Relaxed surfaces of In3Ti2S8 (Imm2)

Miller indices refer to the conventional cell with roughly a = 7.5 Å, b = 7.3 Å, c = 10.4 Å. A slab's termination, or an adsorbate's site, needn't be the most stable one. Unless it was free, the lattice is the bulk crystal's, which may come from another functional.

A (110) slab (6 In, 16 S and 4 Ti atoms), relaxed in r2SCAN:
26
Lattice="7.4344 0 0 -0.0917 7.4339 0 0 0 22.8689" pbc="T T F"
S 5.328 0.071 7.211
S 2.012 0.223 7.352
S 2.134 3.679 7.425
S 5.541 3.479 7.702
In 3.554 5.745 7.842
Ti 3.788 1.962 7.963
In 7.272 7.413 8.691
In 1.812 3.671 10.009
Ti 5.328 3.678 10.02
S 3.785 1.807 10.209
S 7.297 1.973 10.227
S 7.242 5.392 10.201
S 3.703 5.408 10.299
S 1.562 3.694 12.642
S 5.517 7.245 12.571
S 5.577 3.707 12.669
S 1.685 7.208 12.66
Ti 7.268 5.642 12.85
In 7.323 1.723 12.861
In 3.557 3.652 14.179
Ti 1.53 7.203 14.906
In 5.178 7.391 15.028
S 0.036 5.431 15.168
S 7.319 1.401 15.445
S 3.339 1.567 15.518
S 3.44 5.686 15.659

A (101) slab (12 In, 32 S and 8 Ti atoms), relaxed in r2SCAN with the first 20 atoms held:
52
Lattice="7.4344 0 0 -0.3625 12.6606 0 0 0 26.1552" pbc="T T F"
S 1.664 3.223 11.687
S 5.2 9.553 11.687
S 7.357 0.043 11.799
S 5.713 3.147 11.753
S -0.047 6.146 11.753
S 3.458 6.374 11.799
S 1.814 9.478 11.753
S 3.489 12.476 11.753
In 3.652 2.113 12.674
In 7.188 8.443 12.674
In -0.066 4.189 13.481
In 3.47 10.52 13.481
S 7.352 2.101 14.989
S 1.703 5.299 14.989
S 3.453 8.432 14.989
S 5.239 11.629 14.989
S 3.814 2.022 15.149
S 5.498 5.235 15.084
S -0.085 8.353 15.149
S 1.599 11.565 15.084
In 7.374 0.033 7.117
In 3.475 6.363 7.117
S 1.782 1.127 8.863
S 3.51 4.22 8.862
S 5.318 7.457 8.863
S 7.046 10.55 8.862
S 5.66 0.991 8.981
S 1.761 7.321 8.981
S 0.046 4.127 9.114
S 3.582 10.457 9.114
Ti 0.072 1.874 10.161
Ti 1.977 5.284 10.159
Ti 3.608 8.205 10.161
Ti 5.513 11.614 10.159
In 5.401 5.288 10.256
In 1.503 11.618 10.256
In 1.786 3.155 16.427
In 5.322 9.486 16.427
In 7.432 0.002 16.589
Ti 5.504 3.216 16.625
In 3.534 6.332 16.589
Ti 7.188 6.266 16.605
Ti 1.606 9.547 16.625
Ti 3.29 12.596 16.605
S 5.444 1.109 17.807
S 1.545 7.439 17.807
S 1.972 1.001 17.868
S 3.717 4.127 17.865
S 7.224 4.271 17.868
S 5.508 7.331 17.868
S -0.181 10.457 17.865
S 3.326 10.601 17.868

A (211) slab (24 In, 64 S and 16 Ti atoms), relaxed in r2SCAN with the first 36 atoms held:
104
Lattice="12.6658 0 0 4.0434 14.3085 0 0 0 28.1438" pbc="T T F"
Ti 12.624 3.676 12.094
Ti 14.645 10.83 12.094
S 10.276 2.62 12.654
S 11.228 5.87 12.749
S 12.298 9.774 12.654
S 13.25 13.024 12.749
S 3.859 2.575 12.888
S 5.881 9.729 12.888
S 4.81 5.982 13.066
S 6.832 13.137 13.066
Ti 2.666 4.509 13.479
Ti 4.688 11.663 13.479
In 1.773 1.243 13.599
In 3.794 8.397 13.599
In 9.075 4.758 13.719
In 11.096 11.912 13.719
In 10.181 0.582 14.066
In 12.203 7.736 14.066
S 13.34 3.565 14.35
S 14.505 6.878 14.425
S 15.362 10.719 14.35
S 16.527 14.032 14.425
S 6.941 3.522 14.464
S 8.963 10.677 14.464
S 7.938 7.023 14.578
S 9.96 14.177 14.578
Ti 6.184 5.591 15.278
Ti 8.206 12.745 15.278
S 3.837 4.535 15.838
S 5.859 11.689 15.838
S 2.767 0.631 15.934
S 4.789 7.785 15.934
S 10.086 4.49 16.072
S 12.108 11.644 16.072
S 9.015 0.743 16.25
S 11.036 7.897 16.25
In 9.139 1.077 7.098
In 11.16 8.231 7.098
S 8.95 7 8.198
S 10.972 14.155 8.198
S 7.983 3.174 8.4
S 10.005 10.328 8.4
Ti 6.306 1.766 9.319
Ti 8.328 8.92 9.319
S 4.848 3.891 9.364
S 6.87 11.045 9.364
S 4.015 0.697 9.487
S 6.037 7.851 9.487
S 10.267 0.713 9.645
S 12.289 7.867 9.645
S 11.261 4.048 9.906
S 13.282 11.202 9.906
Ti 9.338 2.689 10.277
In 10.26 6.401 10.317
Ti 11.36 9.843 10.277
In 12.282 13.555 10.317
In 2.969 2.738 10.57
In 4.99 9.892 10.57
In 5.902 5.702 10.778
In 7.923 12.856 10.778
S 0.743 1.633 11.236
S 2.764 8.787 11.236
S 7.275 1.615 11.323
S 8.238 4.982 11.285
S 9.297 8.769 11.323
S 10.259 12.136 11.285
S 1.729 5.075 11.402
S 3.751 12.229 11.402
Ti 8.847 6.611 16.726
Ti 10.869 13.765 16.726
In 7.928 3.146 16.832
In 9.949 10.3 16.832
In 2.721 6.606 16.88
In 4.743 13.76 16.88
In 3.85 2.443 17.24
In 5.872 9.597 17.24
S 12.075 1.751 17.532
S 6.9 5.509 17.533
S 14.097 8.905 17.532
S 8.922 12.663 17.533
S 13.096 5.554 17.583
S 15.118 12.709 17.583
S 6.09 1.609 17.743
S 8.112 8.764 17.743
Ti 9.961 0.473 18.585
In 11.028 4.143 18.645
Ti 11.983 7.627 18.585
In 13.05 11.297 18.645
S 9.08 2.647 19.1
S 10.072 6.424 19.104
S 11.102 9.801 19.1
S 12.093 13.578 19.104
S 3.593 6.545 19.335
S 5.614 13.699 19.335
S 2.602 2.65 19.368
S 4.623 9.804 19.368
Ti 13.056 1.518 19.539
Ti 15.078 8.673 19.539
In 1.613 5.006 19.753
In 3.634 12.16 19.753
S 11.244 0.339 20.558
S 13.266 7.493 20.558
S 12.427 3.553 20.731
S 14.449 10.707 20.731

A (001) slab (12 In, 32 S and 8 Ti atoms), relaxed in r2SCAN with the first 24 atoms held:
52
Lattice="10.4489 0 0 -0.3854 10.4417 0 0 0 22.9019" pbc="T T F"
Ti 6.319 1.135 9.978
Ti 9.162 4.085 9.978
Ti 0.902 6.356 9.978
Ti 3.745 9.306 9.978
S 8.919 1.474 10.222
S 6.561 3.747 10.222
S 3.502 6.695 10.222
S 1.144 8.968 10.222
S 3.967 1.212 10.263
S 1.065 4.009 10.263
S 8.999 6.433 10.263
S 6.096 9.23 10.263
S 6.549 1.374 12.639
S 8.932 3.847 12.639
S 1.131 6.595 12.639
S 3.515 9.068 12.639
S 1.271 1.319 12.933
In 9.145 1.256 12.877
S 3.761 3.902 12.933
In 6.335 3.965 12.877
In 3.728 6.477 12.877
S 6.303 6.539 12.933
S 8.793 9.123 12.933
In 0.918 9.185 12.877
S 1.323 1.372 7.212
S 3.709 3.849 7.212
S 6.354 6.593 7.212
S 8.741 9.07 7.212
S 6.439 1.26 7.612
S 9.041 3.96 7.612
S 1.022 6.481 7.612
S 3.624 9.181 7.612
In 3.836 1.339 7.745
In 1.196 3.882 7.745
In 8.867 6.56 7.745
In 6.228 9.103 7.745
In 0 0 8.857
In 5.032 5.221 8.857
In 5.224 0 14.371
In -0.193 5.221 14.371
Ti 1.177 1.222 15.195
Ti 3.855 3.999 15.195
Ti 6.208 6.442 15.195
Ti 8.887 9.22 15.195
S 9.243 1.162 15.571
S 3.654 1.514 15.638
S 1.378 3.707 15.638
S 6.238 4.059 15.571
S 3.826 6.383 15.571
S 8.686 6.735 15.638
S 6.409 8.928 15.638
S 0.821 9.279 15.571
